Relaxed surfaces of WReN3OH2 (Pm)

Miller indices refer to the conventional cell with roughly a = 4.9 Å, b = 2.8 Å, c = 5.2 Å, beta = 90.5°. A slab's termination, or an adsorbate's site, needn't be the most stable one. Unless it was free, the lattice is the bulk crystal's, which may come from another functional.

A (101) slab (6 H, 9 N, 3 O, 3 Re and 3 W atoms), relaxed in r2SCAN+rVV10 with the first 8 atoms held:
24
Lattice="2.8386 0 0 0 7.257 0 0 0 24.6537" pbc="T T F"
H 0 3.939 10.941
O 1.419 6.952 11.598
N 0 3.187 11.68
Re 1.419 1.737 11.936
H 1.419 5.608 12.789
N 0 1.401 13.352
N 1.419 4.842 13.472
W 0 3.383 13.712
H 0 0.29 7.343
O 1.419 3.926 7.533
N 0 6.835 8.066
Re 1.419 5.395 8.427
H 1.419 2.226 9.21
N 0 5.191 9.843
N 1.419 1.446 9.866
W 0 7.239 10.14
H 0 0.152 14.413
O 1.419 3.126 15.169
N 0 6.65 15.181
Re 1.419 5.169 15.495
N 0 4.964 16.951
W 0 6.906 17.132
N 1.419 0.893 17.678
H 1.419 1.876 17.952

A (101) slab (6 H, 9 N, 3 O, 3 Re and 3 W atoms), relaxed in r2SCAN+rVV10 with the first 8 atoms held:
24
Lattice="2.8386 0 0 0 7.257 0 0 0 24.6537" pbc="T T F"
H 0 3.939 10.941
O 1.419 6.952 11.598
N 0 3.187 11.68
Re 1.419 1.737 11.936
H 1.419 5.608 12.789
N 0 1.401 13.352
N 1.419 4.842 13.472
W 0 3.383 13.712
H 0 0.261 7.349
O 1.419 3.883 7.575
N 0 6.808 8.074
Re 1.419 5.369 8.444
H 1.419 2.209 9.205
N 1.419 1.434 9.868
N 0 5.185 9.855
W 0 7.226 10.142
H 0 0.13 14.442
O 1.419 3.121 15.169
N 0 6.651 15.217
Re 1.419 5.16 15.483
N 0 4.889 16.983
W 0 6.764 17.216
N 1.419 0.149 18.422
H 1.419 0.641 19.313

A (001) slab (6 H, 9 N, 3 O, 3 Re and 3 W atoms), relaxed in r2SCAN+rVV10 with the first 8 atoms held:
24
Lattice="2.8386 0 0 0 4.9371 0 0 0 28.7624" pbc="T T F"
H 0 3.221 12.62
H 1.419 0.772 12.688
N 1.419 0.737 13.713
N 0 3.236 13.674
Re 1.419 2.42 14.899
W 0 4.841 14.935
O 1.419 0.765 16.143
N 0 3.212 16.12
H 0 3.292 7.328
H 1.419 0.841 7.365
N 0 3.315 8.343
N 1.419 0.819 8.378
Re 1.419 2.496 9.564
W 0 4.925 9.608
O 1.419 0.843 10.805
N 0 3.291 10.768
H 1.419 0.69 18.045
H 0 3.153 17.981
N 0 3.165 19.018
N 1.419 0.668 19.065
Re 1.419 2.347 20.249
W 0 4.771 20.296
N 0 3.133 21.422
O 1.419 0.697 21.47

A (102) slab (10 H, 15 N, 5 O, 5 Re and 5 W atoms), relaxed in r2SCAN+rVV10 with the first 14 atoms held:
40
Lattice="2.8386 0 0 0 11.2479 0 0 0 26.1098" pbc="T T F"
H 0 8.354 11.039
W 0 4.34 11.539
N 0 2.346 11.827
N 0 7.875 11.978
H 1.419 10.523 12.262
Re 1.419 6.582 12.681
O 1.419 4.537 13.009
N 1.419 10.013 13.152
H 0 1.472 13.343
W 0 8.706 13.843
N 0 6.712 14.131
N 0 0.994 14.283
H 1.419 3.641 14.566
Re 1.419 10.948 14.986
N 0 10.077 7.542
H 1.419 1.664 7.632
O 1.419 7.208 7.978
Re 1.419 8.91 8.357
N 1.419 1.216 8.539
H 0 3.979 8.779
W 0 11.156 9.269
N 0 3.494 9.671
N 0 9.159 9.762
H 1.419 6.157 9.942
Re 1.419 2.196 10.372
O 1.419 0.192 10.749
N 1.419 5.652 10.834
O 1.419 8.934 15.319
N 1.419 3.171 15.47
H 0 5.869 15.709
W 0 1.879 16.163
N 0 11.092 16.444
N 0 5.438 16.659
Re 1.419 4.072 17.311
H 0 10.522 17.285
O 1.419 2.009 17.609
W 0 6.111 18.572
N 0 4.216 18.803
N 1.419 6.9 19.689
H 1.419 7.44 20.553

A (100) slab (12 H, 18 N, 6 O, 6 Re and 6 W atoms), relaxed in r2SCAN+rVV10 with the first 22 atoms held:
48
Lattice="2.8386 0 0 0 10.5002 0 0 0 29.6114" pbc="T T F"
N 1.419 1.218 12.307
H 1.419 2.244 12.327
N 1.419 6.468 12.307
H 1.419 7.494 12.327
O 1.419 4.04 12.368
O 1.419 9.29 12.368
Re 1.419 0.056 14.006
Re 1.419 5.307 14.006
N 0 1.293 14.805
H 0 2.347 14.774
N 0 4.096 14.815
N 0 6.543 14.805
H 0 7.597 14.774
N 0 9.346 14.815
W 0 0.055 16.427
W 0 5.305 16.427
N 1.419 1.287 17.243
N 1.419 6.537 17.243
H 1.419 2.313 17.264
O 1.419 4.109 17.305
H 1.419 7.563 17.264
O 1.419 9.359 17.305
N 1.419 0.959 7.563
H 1.419 1.975 7.566
O 1.419 8.81 7.84
Re 1.419 10.198 8.856
Re 1.419 5.331 9.103
H 0 2.043 9.676
N 0 1.026 9.818
N 0 4.117 9.791
N 0 6.543 9.875
H 0 7.638 9.912
N 0 9.205 10.013
W 0 5.241 11.488
W 0 10.475 11.493
Re 1.419 0.129 18.94
Re 1.419 5.367 18.936
N 0 1.383 19.784
H 0 3.149 19.756
N 0 4.187 19.775
N 0 6.547 19.797
H 0 7.583 19.773
N 0 9.407 19.857
W 0 0.191 21.25
W 0 5.356 21.495
H 1.419 7.599 22.107
O 1.419 4.17 22.156
N 1.419 6.585 22.184
